Relaxed surfaces of Lu2Sr3Nb2Fe2As2SN6 (I4mm)

Miller indices refer to the conventional cell with roughly a = 4.0 Å, c = 36.8 Å. A slab's termination, or an adsorbate's site, needn't be the most stable one. Unless it was free, the lattice is the bulk crystal's, which may come from another functional.

A (001) slab (4 As, 4 Fe, 4 Lu, 12 N, 4 Nb, 2 S and 6 Sr atoms), relaxed in r2SCAN with the first 16 atoms held:
36
Lattice="5.637 0 0 0 5.6706 0 0 0 31.489" pbc="T T F"
Nb 2.819 0 11.972
Nb 0 2.835 11.972
N 1.409 1.418 12.395
N 4.228 1.418 12.395
N 1.409 4.253 12.395
N 4.228 4.253 12.395
Sr 0 0 14.034
Sr 2.819 2.835 14.034
As 2.819 0 15.823
As 0 2.835 15.823
Fe 1.409 1.418 17.211
Fe 4.228 1.418 17.211
Fe 1.409 4.253 17.211
Fe 4.228 4.253 17.211
As 0 0 18.602
As 2.819 2.835 18.602
S 0 0 7.464
S 2.819 2.835 7.464
Lu 2.819 0 7.92
Lu 0 2.835 7.92
N 2.819 0 9.971
N 0 2.835 9.971
Sr 0 0 10.461
Sr 2.819 2.835 10.461
Lu 2.819 0 20.264
Lu 0 2.835 20.264
N 1.409 1.418 21.417
N 4.228 1.418 21.417
N 1.409 4.253 21.417
N 4.228 4.253 21.417
Nb 0 0 21.937
Nb 2.819 2.835 21.937
N 0 0 23.804
Sr 2.819 0 23.778
Sr 0 2.835 23.778
N 2.819 2.835 23.804
